Relaxed surfaces of BrC12As4N12F31 (P1)

Miller indices refer to the conventional cell with roughly a = 8.3 Å, b = 8.2 Å, c = 13.7 Å, alpha = 72.8°, beta = 107.0°, gamma = 103.5°. A slab's termination, or an adsorbate's site, needn't be the most stable one. Unless it was free, the lattice is the bulk crystal's, which may come from another functional.

A (001) slab (4 As, 1 Br, 12 C, 31 F and 12 N atoms), relaxed in r2SCAN+rVV10 with the first 21 atoms held:
60
Lattice="7.9264 0 0 -1.8651 7.8918 0 0 0 24.4705" pbc="T T F"
As 0.15 3.411 9.959
C 5.556 6.818 10.602
C -0.249 7.352 10.719
F 1.019 2.194 10.822
F 6.622 3.114 10.779
F 3.14 3.725 10.844
F 0.681 4.618 11.065
F 4.477 6.402 11.194
N -1.312 6.969 11.372
F 0.829 7.545 11.396
N 4.919 1.975 12.936
F 4.972 4.189 12.895
F 3.012 7.656 13.126
F 2.284 3.305 13.447
F -0.166 3.227 13.54
C 4.991 3.104 13.587
F 0.991 5.587 13.566
C 4.956 0.918 13.72
F 1.126 1.102 13.709
As 1.117 2.605 14.507
F 6.342 5.482 14.654
F 0.923 3.839 6.946
N 3.083 4.328 6.947
F 5.246 4.801 7.093
F 1.115 6.755 7.269
F 2.627 1.282 7.514
F -1.357 7.614 7.482
F 4.953 0.372 7.567
C 2.013 3.995 7.613
C 4.156 4.447 7.703
As 3.497 0.069 8.385
F -0.18 2.251 8.725
C -1.349 7.404 8.753
N 1.944 3.791 8.943
N 4.259 4.245 9.003
F -0.527 4.666 8.979
N 5.455 7.041 9.306
F 2.305 6.706 9.369
N -0.173 7.567 9.39
F 3.813 1.225 9.623
C 3.13 3.923 9.57
N 5.079 3.239 14.925
C 1.056 5.629 14.851
F 3.898 5.593 14.868
N 5.068 0.883 15.032
N 1.043 6.804 15.413
N 1.142 4.448 15.494
C 5.113 2.064 15.579
F 2.399 2.152 15.573
F -0.044 2.107 15.681
As 5.2 5.098 15.909
C 1.153 6.761 16.726
F 6.477 4.335 16.812
C 1.223 4.572 16.834
F 5.189 2.109 16.866
F 4.014 4.426 16.986
Br 5.42 7.098 17.029
F 3.041 0.014 17.337
F 1.281 3.48 17.516
N 1.245 5.694 17.496

A (001) slab (4 As, 1 Br, 12 C, 31 F and 12 N atoms), relaxed in r2SCAN+rVV10 with the first 20 atoms held:
60
Lattice="7.9264 0 0 -1.8651 7.8918 0 0 0 24.7835" pbc="T T F"
As 5.193 5.105 9.96
C 1.149 6.768 10.78
F 5.177 2.113 10.923
F 6.463 4.346 10.877
C 1.214 4.581 10.891
F 4.004 4.446 11.044
Br 5.423 7.13 11.014
F 3.035 0.024 11.391
F 1.264 3.49 11.576
N 1.243 5.704 11.552
F 5.111 0.638 13.387
N 7.267 1.153 13.406
F 1.517 1.56 13.546
F 5.282 3.502 13.691
F 2.828 4.343 13.918
F -0.675 5.009 13.972
F 4.92 5.921 13.973
C 6.199 0.79 14.062
C 0.421 1.226 14.158
As 5.808 4.7 14.812
F 4.964 4.199 6.95
N 4.97 1.987 6.985
F 3.096 7.667 7.164
F 2.285 3.28 7.507
C 5.004 3.114 7.641
F -0.161 3.229 7.602
F 1.007 5.586 7.62
C 5.008 0.926 7.764
F 1.104 1.09 7.793
As 1.115 2.599 8.574
F 6.345 5.484 8.713
C 1.062 5.632 8.906
F 3.889 5.582 8.911
N 5.076 3.246 8.981
N 5.088 0.89 9.08
N 1.044 6.809 9.466
C 5.115 2.069 9.633
F 2.393 2.151 9.647
N 1.142 4.452 9.552
F -0.051 2.124 9.754
F 2.152 6.888 15.141
C 2.835 4.147 15.19
N 6.132 0.549 15.385
F 3.649 1.4 15.44
N 0.523 0.996 15.452
F 6.494 3.439 15.778
N 1.707 3.812 15.752
N 4.016 4.296 15.824
C 7.317 0.676 16.014
F 6.144 5.846 16.056
As 4.333 0.132 16.398
C 1.806 3.612 17.053
C 3.942 4.089 17.153
F 3.35 6.801 17.242
F 1.019 7.699 17.219
F 7.326 0.472 17.285
F 4.854 1.321 17.529
F 0.717 3.245 17.658
N 2.873 3.744 17.815
F 5.03 4.253 17.825

A (012) slab (8 As, 2 Br, 24 C, 62 F and 24 N atoms), relaxed in r2SCAN+rVV10 with the first 48 atoms held:
120
Lattice="8.1093 0 0 -0.495 17.3178 0 0 0 26.5064" pbc="T T F"
As 6.884 9.985 10.879
F 6.357 1.535 11.075
N 7.089 5.206 11.104
C 6.717 13.035 11.114
N 1.519 1.62 11.247
F 1.406 13.075 11.22
F 1.148 4.785 11.304
F 6.853 8.353 11.348
N 3.809 1.155 11.569
C 2.919 8.348 11.618
F 3.843 13.089 11.554
F 5.499 10.416 11.824
C 2.659 1.791 11.855
F 2.993 7.111 12.007
C 2.613 10.464 12.106
F -0.188 10.461 12.172
F 6.657 12.754 12.369
F 5.229 3.166 12.464
F 2.684 15.659 12.465
As 5.596 1.476 12.641
N 2.666 9.24 12.554
F 5.204 17.058 12.628
F 2.689 2.656 12.811
F 2.408 11.401 12.963
F 0.318 15.242 13.133
F 5.399 6.038 13.637
F 4.714 14.511 13.677
Br 7.514 1.748 13.871
As 1.783 15.577 13.932
F 1.569 17.287 13.864
F 4.566 1.389 14.041
N 5.103 8.194 14.043
F 2.196 13.912 14.118
F 1.268 4.7 14.246
F -0.079 6.974 14.446
C 5.197 6.975 14.497
F 4.706 10.312 14.579
C 4.745 15.38 14.626
F 2.347 7.02 14.779
N 3.577 15.974 14.941
F 4.016 4.341 15.048
C 4.863 9.087 14.983
F 6.263 12.487 15.116
F 1.012 9.084 15.239
N 5.894 15.601 15.201
F 6.453 4.4 15.391
N 0.296 11.968 15.375
C 1.166 4.419 15.499
F 4.958 3.81 6.94
F 2.591 3.286 7.633
F 7.052 2.689 8.076
F 7.224 11.426 8.124
As 4.059 3.671 8.388
F 3.796 5.364 8.4
N 6.918 13.582 8.524
F 4.545 2.021 8.554
F 3.068 10.087 8.728
F 1.734 12.359 8.94
C 7.015 12.366 8.98
C 7.071 3.518 9.063
F 6.53 15.7 9.057
F 4.166 12.409 9.257
N 5.902 4.1 9.39
F 5.84 9.726 9.534
C 6.683 14.477 9.464
F 0.482 0.594 9.575
N 0.111 3.722 9.647
F 2.842 14.467 9.715
N 2.62 0.064 9.843
F 0.167 9.768 9.876
F 3.392 3.572 9.986
C 2.972 9.805 9.98
C 1.581 0.765 10.247
As 2.789 12.845 10.213
F 4.266 16.958 10.212
N 3.072 8.551 10.325
N 6.908 11.996 10.273
C 6.001 4.941 10.433
C 3.7 0.291 10.539
C 0.04 4.56 10.663
F 4.923 5.551 10.793
N 2.763 10.838 10.821
N 6.59 14.284 10.766
F 1.05 15.539 15.496
As 0.968 7.457 15.726
N 1.27 3.166 15.846
N 5.078 6.604 15.787
F 2.445 11.562 15.763
C 7.365 12.672 15.777
C 3.683 16.856 15.955
C 1.374 12.209 16.079
C 5.827 16.471 16.189
F 3.104 0.168 16.29
N 0.952 5.451 16.339
N 4.77 8.892 16.283
As 5.062 4.594 16.393
C 4.887 7.64 16.629
N 4.769 17.129 16.62
F 7.691 7.683 16.734
F 4.05 13.523 16.654
N 7.299 13.534 16.77
F 6.939 16.71 16.817
F 5.031 2.965 16.87
C 1.105 2.96 17.14
F 2.015 7.718 17.069
N 1.478 13.066 17.109
F 3.68 5.016 17.347
C 0.328 13.703 17.384
F 1.171 1.725 17.532
C 0.817 5.077 17.627
F 6.106 5.079 17.677
F 4.818 7.36 17.883
F 2.847 15.112 18.001
N 0.873 3.856 18.079
F 3.475 11.733 18.203
As 3.306 13.448 18.231
F 0.343 14.561 18.348
F 0.618 6.017 18.485
Br 5.19 13.912 19.46
F 2.245 13.321 19.585

A (10-2) slab (8 As, 2 Br, 24 C, 62 F and 24 N atoms), relaxed in r2SCAN+rVV10 with the first 44 atoms held:
120
Lattice="7.9264 0 0 -0.4532 17.6064 0 0 0 26.7045" pbc="T T F"
C 4.538 16.599 11.174
F 7.307 16.545 11.294
N 7.319 4.815 11.438
F 7.125 7.935 11.442
F 1.831 16.555 11.415
C 0.695 11.788 11.521
Br 4.97 11.366 11.608
N 1.692 4.383 11.746
F 0.716 10.542 11.893
F 3.435 13.951 12.015
C 0.516 4.948 12.085
C 0.599 13.912 12.054
F 5.888 14.158 12.088
F 4.519 16.315 12.43
F 1.019 1.584 12.5
N 0.585 12.682 12.484
F 3.827 3.124 12.671
As 3.489 4.812 12.75
F 2.963 6.452 12.704
F 0.538 14.848 12.935
F 0.509 5.695 13.134
F 6.622 0.961 13.178
F 3.14 0.48 13.562
F 4.933 5.183 13.564
F 2.859 9.386 13.696
As 0.15 1.326 13.97
F 7.757 3.019 14.045
F 0.228 17.296 14.032
N 2.744 11.55 14.135
F 2.602 4.534 14.205
F 6.872 7.948 14.199
F 5.564 10.222 14.536
C 3.134 1.224 14.611
F 0.079 10.263 14.643
C 2.789 10.325 14.577
F 2.559 13.688 14.704
N 1.949 1.755 14.971
C 2.637 12.449 15.092
N 4.267 1.39 15.236
F 1.686 7.642 15.25
F 6.734 12.326 15.229
F 4.024 15.937 15.195
F 4.145 7.831 15.298
C 6.822 7.654 15.453
F 2.837 7.165 6.973
F 0.522 6.429 7.649
F 5.019 6.105 7.998
F 4.714 14.999 8.143
As 1.971 6.86 8.413
F 2.573 5.244 8.466
F 1.595 8.525 8.557
N 4.611 17.164 8.58
F 0.818 13.561 8.651
C 4.65 15.939 9.021
F 7.431 15.853 8.98
C 4.999 6.827 9.064
F 1.946 15.882 9.093
F 4.902 1.694 9.154
N 3.809 7.339 9.43
C 4.966 0.455 9.54
F 6.347 3.951 9.638
F 1.137 0.34 9.69
N 6.134 7.002 9.685
F 3.553 13.25 9.7
F 6.012 13.444 9.75
N 0.553 3.408 9.923
C 0.763 13.267 9.902
F 1.345 6.604 10.013
N 0.786 12.002 10.223
As 0.665 16.314 10.168
F 2.694 2.983 10.308
N 4.621 15.563 10.316
C 7.422 4.063 10.358
C 3.868 8.067 10.556
C 1.616 3.597 10.654
N 4.924 0.253 10.842
C 6.026 7.727 10.78
N 0.684 14.298 10.765
F 2.771 8.624 10.946
As 4.739 13.559 10.931
F 4.176 5.028 11.176
N 4.938 8.284 11.277
N 6.169 15.414 15.429
F 7.397 1.118 15.548
As 6.728 10.694 15.719
N 6.847 6.391 15.773
F 0.389 14.986 15.786
N 2.761 9.953 15.87
C 5.115 16.06 15.888
C 2.015 2.512 16.08
C 7.24 15.596 16.154
C 4.163 2.129 16.323
N 6.758 8.687 16.318
N 2.616 12.251 16.394
F 0.929 3.097 16.452
As 2.872 7.946 16.485
F 1.864 17.043 16.643
C 2.682 10.991 16.726
N 3.084 2.717 16.8
F 5.449 10.933 16.851
F 5.254 2.311 17.004
F -0.031 10.961 16.96
N 5.028 16.806 16.972
C 6.789 6.177 17.072
Br 3.029 5.771 17.212
N 7.327 16.352 17.263
F 6.798 4.932 17.445
C 6.717 8.301 17.61
F 1.571 8.378 17.561
F 4.038 8.545 17.63
C 6.16 16.924 17.611
N 6.726 7.071 18.04
F 2.671 10.713 17.982
F 1.608 15.14 18.13
F 1.131 0.833 18.19
As 1.25 16.81 18.251
F 6.669 9.238 18.491
F 6.613 0.045 18.675
F 2.713 17.23 18.998
F 0.395 16.539 19.706

A (011) slab (8 As, 2 Br, 24 C, 62 F and 24 N atoms), relaxed in r2SCAN+rVV10 with the first 47 atoms held:
120
Lattice="8.1093 0 0 -2.3181 13.1382 0 0 0 28.2135" pbc="T T F"
F -1.505 11.194 11.264
As 5.061 5.477 11.425
N 1.274 3.95 11.524
F 4.833 8.616 11.615
As -0.04 11.833 11.848
F 3.676 6.265 12.102
F 2.891 10.759 12.065
C 0.79 6.426 12.338
F 6.098 6.451 12.399
F 5.03 4.192 12.536
C 2.922 11.946 12.561
N 1.754 12.618 12.598
F 0.585 7.637 12.722
F 0.373 10.401 12.716
C 1.096 4.302 12.783
N 4.071 12.388 12.99
C 4.179 0.707 13.145
F 3.105 1.419 13.183
N 0.843 5.504 13.258
F -0.771 12.459 13.283
C 6.323 0.454 13.522
N 5.265 1.233 13.636
F 1.169 3.342 13.655
F 7.435 0.935 13.994
F 4.44 9.526 14.22
F 2.883 7.326 14.646
N -1.527 9.164 14.673
C 5.545 9.973 14.74
N 3.28 5.179 15.048
F 0.615 8.938 15.188
C -0.445 9.668 15.202
F 2.216 11.028 15.15
N 5.487 11.177 15.271
C 3.04 6.384 15.527
F 3.576 3.052 15.585
F 1.088 13.091 15.726
F -0.811 6.489 15.761
N -0.332 10.89 15.758
C -1.482 11.587 15.751
F 6.207 4.241 15.927
C 3.374 4.264 15.972
F 0.524 4.423 16.209
F -1.452 12.774 16.255
As 1.455 11.632 16.596
F 7.554 2.094 16.699
N 2.943 6.754 16.788
As -0.856 5.22 16.886
F -1.802 12.304 6.612
C -0.733 12.686 7.243
N 0.261 11.819 7.272
F 4.823 9.941 7.386
N 1.551 0.759 7.763
N 5.125 7.776 7.777
F 6.353 0.398 7.914
F 2.354 11.496 7.923
C 1.327 12.273 7.88
F 5.371 5.64 8.306
C 4.92 8.986 8.262
N 3.778 0.349 8.441
C 2.664 1.095 8.362
F 5.282 2.507 8.461
F 1.003 9.054 8.479
F -0.104 6.816 8.677
C 5.191 6.854 8.697
F 2.703 2.262 8.911
F 2.33 6.993 8.911
As 5.626 1.06 9.336
F 1.263 4.672 9.43
N 4.808 9.348 9.524
As 0.964 7.792 9.616
N 5.081 7.055 10.025
F 3.322 12.616 10.059
F 4.014 4.686 10.31
Br 7.546 1.762 10.363
C 4.906 8.35 10.358
F -0.405 8.434 10.447
F 0.856 11.286 10.482
F 4.569 1.586 10.617
F 6.451 4.881 10.593
C 1.165 4.942 10.685
F 2.037 8.568 10.715
N 0.944 6.228 11.013
F 2.07 0.216 11.063
N 3.262 4.471 17.299
F 1.554 10.054 17.322
F 2.183 2.118 17.587
C 3.073 5.766 17.629
Br 3.375 12.391 17.598
F 5.871 5.838 17.712
F 4.625 2.293 17.847
F -0.975 8.672 17.757
F 0.424 12.148 17.901
C 7.457 2.364 17.956
F 0.201 5.999 17.999
N 7.242 3.65 18.287
F 6.035 10.742 18.294
F 4.742 8.604 18.485
As 3.248 2.908 18.687
N 7.564 1.369 18.795
F 3.015 6.038 18.885
As 6.199 9.221 19.101
F 1.877 3.695 19.394
F 1.06 8.144 19.397
F 4.309 3.874 19.644
C 7.112 3.851 19.613
F 3.218 1.628 19.805
C 1.089 9.34 19.873
N -0.071 10.023 19.859
F 6.915 5.062 20
F 6.61 7.81 19.983
C 7.402 1.725 20.055
N 2.23 9.77 20.342
C 0.041 11.266 20.36
F -1.027 11.991 20.362
N 7.173 2.93 20.535
F 5.493 9.895 20.512
C 2.17 11.001 20.812
F 7.468 0.765 20.928
N 1.121 11.8 20.863
F 3.273 11.486 21.298

A (10-1) slab (8 As, 2 Br, 24 C, 62 F and 24 N atoms), relaxed in r2SCAN+rVV10 with the first 45 atoms held:
120
Lattice="7.9264 0 0 -2.3183 13.2174 0 0 0 28.6398" pbc="T T F"
As 2.874 10.858 11.479
F 4.972 0.781 11.675
F 3.14 2.864 11.958
As 0.15 3.803 11.973
C -1.266 11.66 12.343
F 1.57 11.679 12.291
F 4.023 11.897 12.27
C 3.134 3.98 12.598
F 0.681 2.344 12.717
N 1.949 4.613 12.703
F -1.327 12.88 12.749
C -1.17 9.508 12.751
Br 3.105 9.162 13.007
N 4.267 4.393 13.096
N -1.281 10.724 13.249
C 2.015 5.764 13.395
F -0.528 4.278 13.494
F 0.928 6.449 13.488
F -1.149 8.534 13.612
C 4.164 5.521 13.769
N 3.083 6.251 13.965
F 4.477 1.599 14.343
F 5.26 5.978 14.297
N 6.615 1.234 14.812
F 0.694 12.569 14.842
C 5.556 2.008 14.94
N 0.879 10.39 15.224
F 0.829 1.01 15.342
F 2.307 3.227 15.274
C -0.249 1.712 15.399
N 5.454 3.145 15.603
F 0.994 8.241 15.733
C 0.772 11.608 15.714
F 4.869 11.554 15.891
N -0.173 2.882 16.064
C 6.578 3.537 16.135
F 1.098 5.162 16.065
F 3.699 9.353 16.145
C 0.924 9.464 16.139
F 6.14 9.435 16.225
As 1.624 3.693 16.795
F 6.57 4.656 16.773
F 5.007 7.148 16.794
As 4.86 10.281 17.02
N 0.735 11.973 16.979
F 6.366 4.505 6.883
F 4.966 2.131 7.451
N 0.534 4.051 7.456
C -0.498 4.871 7.533
N 2.773 13.163 7.823
F 2.65 3.757 8.046
F 4.2 5.932 7.995
C 1.593 4.496 8.076
N -0.577 6.017 8.18
C 5.004 1.162 8.321
F 2.849 11.011 8.333
F 1.173 1.103 8.504
N 1.694 5.668 8.728
F 5.584 12.134 8.73
C 2.796 12.233 8.738
C 0.539 6.36 8.765
F 3.048 7.916 8.781
F 0.098 12.19 8.834
F 0.547 7.468 9.42
F -1.054 9.909 9.401
As 3.536 6.436 9.495
N 4.95 1.524 9.586
As -1.182 13.04 9.625
F 3.794 4.853 10.137
F 4.982 7.054 10.13
N 2.763 12.433 10.069
C 5.003 0.515 10.414
F 4.146 10.27 10.448
F 7.778 0.518 10.539
F 1.018 3.415 10.532
F 1.685 10.075 10.485
F 2.302 0.559 10.662
C -1.104 10.167 10.661
F 2.616 6.801 10.915
N -1.182 11.467 11.011
F -0.17 5.369 11.327
F 6.621 3.139 11.412
N -1.074 9.157 11.485
F 1.958 2.129 17.44
F 3.071 4.369 17.376
N 0.901 9.669 17.471
C 0.819 10.972 17.81
F 7.083 0.646 17.863
F -0.238 7.354 17.895
F 2.219 7.452 17.917
F 3.578 10.957 17.949
F -1.899 11.025 18.045
C 4.949 7.398 18.056
F 0.745 4.066 18.237
N 4.879 8.695 18.411
F 5.92 2.611 18.634
F 4.732 0.405 18.685
N 4.965 6.379 18.87
As 0.952 8.131 18.895
F 0.818 11.247 19.067
F 1.286 0.087 19.314
As 6.184 1.033 19.288
C 4.831 8.881 19.745
F -0.336 9.013 19.668
F 2.137 9.126 19.689
C 1.275 1.196 19.964
N 0.094 1.837 20.043
F 4.388 12.797 20.027
C 4.895 6.726 20.139
F 4.784 10.099 20.158
N 2.398 1.588 20.506
Br 1.031 6.479 20.501
N 4.832 7.94 20.649
C 0.159 2.991 20.724
F 5.523 1.542 20.789
F 7.001 3.687 20.802
F 4.891 5.746 20.997
C 2.293 2.722 21.168
N 1.215 3.47 21.326
F 3.371 3.16 21.743

A (010) slab (8 As, 2 Br, 24 C, 62 F and 24 N atoms), relaxed in r2SCAN+rVV10 with the first 60 atoms held:
120
Lattice="8.1093 0 0 -4.1411 12.8191 0 0 0 30.2454" pbc="T T F"
F -0.555 5.227 11.609
F 3.406 2.912 12.021
N -0.881 7.407 12.032
F 2.193 5.734 12.327
F 4.63 6.06 12.451
C -0.657 6.162 12.49
F 0.866 2.951 12.637
F -1.238 9.535 12.64
F 4.534 0.886 12.717
N -0.304 1.078 12.731
As 3.238 7.021 12.797
F 2.617 11.941 12.802
C 0.836 1.688 12.894
F 1.853 8.054 12.908
C -1.033 8.32 13.01
F 4.275 8.375 13.046
C 3.722 12.604 12.978
N 1.986 1.117 13.296
N -3.351 11.9 13.381
C -2.268 12.614 13.531
As 3.773 2.203 13.565
N -0.549 5.819 13.745
F -1.208 12.005 13.934
Br 5.691 3.401 13.959
N -0.98 8.083 14.291
F 2.743 3.364 14.354
F 3.207 6.592 14.44
F 1.06 10.37 14.401
C -0.727 6.823 14.582
F 3.876 1.308 15.053
F 0.241 2.488 15.486
C 1.217 10.094 15.661
F -0.654 6.527 15.845
F -2.634 10.313 15.794
N 1.457 8.83 15.95
F 1.356 0.455 16.174
F 1.282 4.676 16.546
N 1.12 11.114 16.49
F 7.099 0.818 16.873
C 2.356 4.067 16.919
As 0.455 1.675 16.992
N 3.442 4.779 17.024
N 2.249 2.746 17.164
C 1.55 8.6 17.23
F 4.384 8.556 17.206
F -1.299 8.866 17.335
C 4.499 4.073 17.372
As -2.679 9.906 17.44
C 3.417 2.172 17.515
F 5.612 4.737 17.488
N 4.566 2.779 17.617
F 1.753 7.383 17.599
C 1.248 10.774 17.743
F 3.386 0.913 17.779
F -0.276 3.004 17.818
F 4.046 10.886 17.762
F -1.626 11.18 17.92
N 1.438 9.523 18.206
F 0.868 0.987 18.518
F 1.187 11.712 18.624
F 2.997 8.431 6.95
F 1.977 0.518 8.07
C 3.097 8.137 8.211
F -0.806 8.29 8.336
N 3.309 6.866 8.493
F -0.988 11.309 8.692
F 3.073 2.707 9.137
N 2.977 9.146 9.052
C 4.156 2.098 9.481
F -3.361 11.618 9.479
As -1.902 12.484 9.534
N 5.241 2.819 9.586
N 4.067 0.771 9.677
F -1.916 6.558 9.77
C 3.372 6.623 9.773
C 6.306 2.117 9.922
F 0.516 6.845 9.873
C 5.24 0.202 10.015
As -0.854 7.899 9.987
N 6.385 0.816 10.132
F -0.699 2.786 10.054
F 3.551 5.4 10.136
F 1.087 11.752 10.235
C 3.077 8.793 10.302
F -2.227 8.895 10.305
F 1.546 0.988 10.411
F 0.212 9.166 10.459
N 3.257 7.537 10.756
F -1.419 11.807 11.049
F 2.997 9.722 11.192
F 5.713 7.22 19.062
F 1.59 4.835 19.511
N -2.689 9.405 19.481
F 0.376 7.752 19.792
F 2.816 8.046 19.89
C -2.469 8.159 19.941
F -0.984 4.806 20.058
F -3.019 11.537 20.085
F 2.725 2.84 20.233
N 5.974 2.923 20.226
As 1.441 9.027 20.245
F 4.939 0.967 20.409
C -0.998 3.55 20.358
F 0.069 10.078 20.378
C 6.043 1.642 20.53
C -2.803 10.325 20.459
F 2.501 10.371 20.463
N 0.157 3.013 20.783
N 7.096 0.965 20.946
C 0.064 1.699 21.047
As 1.966 4.166 21.076
N -2.332 7.822 21.193
F 1.138 1.109 21.449
Br 3.88 5.379 21.423
N -2.706 10.098 21.74
F 0.888 5.292 21.816
F 1.424 8.621 21.892
C -2.457 8.836 22.03
F 2.047 3.274 22.554
F -2.327 8.552 23.288

A (100) slab (8 As, 2 Br, 24 C, 62 F and 24 N atoms), relaxed in r2SCAN+rVV10 with the first 60 atoms held:
120
Lattice="7.9264 0 0 -4.1835 12.8053 0 0 0 30.4865" pbc="T T F"
F -2.919 11.542 11.673
N 1.136 0.939 12.088
F 1.098 9.5 12.224
F 2.28 12.436 12.323
F -0.179 12.3 12.462
C -2.969 12.482 12.554
F 0.991 3.095 12.693
F 2.307 7.463 12.696
As 5.193 0.711 12.822
F 6.342 2.016 12.868
F 4.477 5.596 12.876
F 3.889 1.849 13.012
N -2.472 7.586 13.012
C 1.053 1.864 13.065
C 5.556 6.275 13.127
F -1.356 9.495 13.095
C -1.349 8.213 13.22
N -1.312 5.569 13.469
N -0.173 7.637 13.54
C -0.249 6.298 13.673
As 1.624 8.722 13.669
F 3.068 9.612 13.754
N -2.941 12.13 13.808
F 0.829 5.692 14.032
N 1.038 1.623 14.346
C 1.149 0.343 14.64
F 3.012 4.049 14.581
F 0.737 9.844 14.635
Br 5.423 0.208 15.05
F 1.961 7.811 15.093
C 3.09 3.768 15.848
F 1.169 0.044 15.906
F -2.035 8.95 15.869
F -0.739 3.826 16.023
N 3.198 2.49 16.15
F -0.846 6.895 16.343
N 3.053 4.796 16.67
F -0.937 11.076 17.008
F 4.757 7.172 17.221
As -1.715 8.041 17.299
C 0.15 10.462 17.328
C 3.243 2.263 17.432
N 0.084 9.123 17.427
F 6.017 2.175 17.501
F 0.532 2.289 17.519
N 1.218 11.19 17.512
As -0.748 3.438 17.68
C 1.269 8.546 17.707
F 3.312 1.03 17.807
F 1.275 7.265 17.829
C 2.299 10.48 17.774
C 3.126 4.454 17.928
N 2.402 9.171 17.875
F 3.395 11.158 17.941
F 5.895 4.531 18.035
F 0.419 4.641 18.086
F -2.393 9.307 18.266
N 3.212 3.196 18.401
F -1.184 7.279 18.749
F 3.107 5.401 18.8
F 5.003 2.039 6.936
C 5.026 1.754 8.204
F -0.285 6.964 8.33
F 1.169 1.804 8.387
N 5.112 0.473 8.506
F 0.954 4.93 8.8
N 4.957 2.779 9.029
F 0.876 9.126 9.351
As 0.097 6.07 9.741
C 1.977 8.527 9.654
F -0.02 0.156 9.847
C 5.125 0.245 9.79
F -1.357 5.197 9.771
N 1.918 7.19 9.789
N 3.047 9.266 9.78
F 2.419 0.269 9.897
As 1.136 1.42 10.041
C 3.107 6.63 10.075
C 4.131 8.57 10.068
F 3.127 5.35 10.219
N 4.239 7.263 10.214
F -2.7 9.251 10.211
F 0.989 11.819 10.168
C 4.998 2.435 10.286
F -0.149 2.511 10.392
F 2.299 2.622 10.464
F -0.537 7.362 10.713
N 5.082 1.177 10.76
F 4.948 3.379 11.161
F 0.695 5.36 11.197
F 7.265 0.747 19.313
N -0.749 2.951 19.727
F -0.766 11.503 19.756
F 2.047 1.546 20.063
F 4.503 1.635 20.075
C 7.237 1.688 20.193
F 0.483 9.502 20.228
F -0.84 5.108 20.33
As 3.232 2.751 20.467
F 1.948 3.923 20.567
F 4.416 4.019 20.563
F 2.661 7.536 20.62
C -0.789 3.878 20.704
N 3.624 9.538 20.654
F -3.213 11.464 20.673
C 3.744 8.231 20.797
C -3.18 10.183 20.816
N 4.828 7.547 21.111
N -1.99 9.635 21.124
As -0.176 10.776 21.204
F 1.263 11.675 21.211
C -2.039 8.298 21.258
N 7.272 1.336 21.448
F -0.938 7.709 21.582
N -0.777 3.641 21.987
F -1.069 11.885 22.152
C -0.705 2.357 22.28
F 0.201 9.87 22.611
Br 3.245 2.316 22.733
F 7.248 2.063 23.546

A (01-1) slab (8 As, 2 Br, 24 C, 62 F and 24 N atoms), relaxed in r2SCAN+rVV10 with the first 56 atoms held:
120
Lattice="8.1093 0 0 2.145 16.5848 0 0 0 28.4346" pbc="T T F"
F 8.35 5.717 11.46
F 2.933 2.07 11.557
F 3.876 4.468 11.604
N 3.442 8.455 11.805
N 5.405 13.691 11.924
C 2.356 7.771 12.031
F 5.612 8.625 12.239
C 4.499 7.98 12.434
F 8.139 14.663 12.416
C 5.253 14.947 12.388
F 2.452 15.012 12.395
F 5.731 11.554 12.525
F 5.201 0.819 12.709
N 2.249 6.701 12.844
As 9.524 13.69 12.781
F 8.479 12.33 12.939
F 2.807 12.676 12.904
C 5.629 12.785 12.892
F 1.356 4.209 12.989
As 8.564 5.667 13.171
N 4.566 6.934 13.234
F 7.833 7.226 13.313
C 3.417 6.346 13.415
F 7.099 4.847 13.45
N 5.306 15.311 13.639
F 1.583 9.671 13.933
C 5.358 1.138 13.959
F 1.507 1.394 13.979
N 5.261 2.422 14.242
F 3.386 5.34 14.217
N 5.737 13.043 14.167
F 9.493 14.046 14.442
F 7.152 9.983 14.466
C 5.559 14.316 14.465
N 5.598 0.139 14.785
F 0.868 5.738 14.844
C 7.122 8.97 15.264
N 5.982 8.351 15.392
Br 3.868 10.978 15.445
C 5.389 2.681 15.514
F 8.187 2.79 15.48
F 2.515 3.123 15.489
F 2.711 8.174 15.466
As 1.462 1.769 15.633
As 1.95 9.732 15.632
F 5.633 14.619 15.726
F 9.029 11.123 15.815
F 5.328 3.915 15.88
N 8.272 8.64 15.879
F 0.416 0.457 16.03
C 5.692 0.508 16.032
F 2.842 0.793 16.006
C 6.04 7.307 16.193
F 4.935 6.636 16.334
N 5.579 1.771 16.49
C 8.159 7.565 16.683
F 9.351 12.241 6.939
F 3.437 4.572 8.191
C 9.426 12.559 8.195
F 5.445 12.836 8.226
N 9.313 13.845 8.473
F 0.87 4.801 8.663
N 1.501 11.561 9.036
C 0.848 3.778 9.448
N 7.831 3.121 9.531
F 4.578 3.082 9.73
Br 5.702 5.93 9.699
C 9.383 14.104 9.749
F 4.046 14.255 9.729
F 6.48 14.567 9.713
As 3.821 4.626 9.87
As 5.421 13.217 9.88
N 1.989 3.479 10.091
F 2.742 5.979 10.074
F 9.297 15.34 10.108
F 6.796 12.228 10.234
C 1.552 11.935 10.285
F 4.361 11.923 10.29
C 7.884 2.098 10.361
F 6.79 1.411 10.49
N 9.545 13.202 10.733
C 1.877 2.413 10.902
N 0.806 1.681 11.071
F 1.722 11.018 11.171
F 1.281 8.149 11.426
F 5.053 15.869 11.51
N 7.077 6.861 16.873
F 8.034 16.17 16.909
F 7.583 13.235 17.126
F 6.557 10.817 17.181
F 1.15 4.414 17.279
F 1.109 7.204 17.321
F 2.055 9.611 17.363
N 9.727 13.576 17.557
N 1.432 2.228 17.686
C 8.644 12.88 17.771
F 6.635 3.528 18.134
F 3.767 13.797 18.057
F 4.195 3.255 18.157
C 1.316 3.487 18.155
C 2.66 13.142 18.24
F 1.683 0.078 18.282
As 5.552 2.25 18.531
N 8.522 11.838 18.612
F 4.473 0.914 18.689
F 6.91 1.192 18.699
C 1.592 1.309 18.657
F 7.626 9.339 18.749
As 6.678 10.776 18.907
F 5.967 12.333 18.993
F 5.22 9.93 19.098
N 2.71 12.135 19.09
C 1.566 11.517 19.229
N 1.363 3.843 19.408
N 1.657 1.55 19.936
F 1.528 10.52 20.043
F 5.511 2.632 20.184
C 1.542 2.831 20.235
F 7.053 10.849 20.575
F 1.61 3.129 21.495
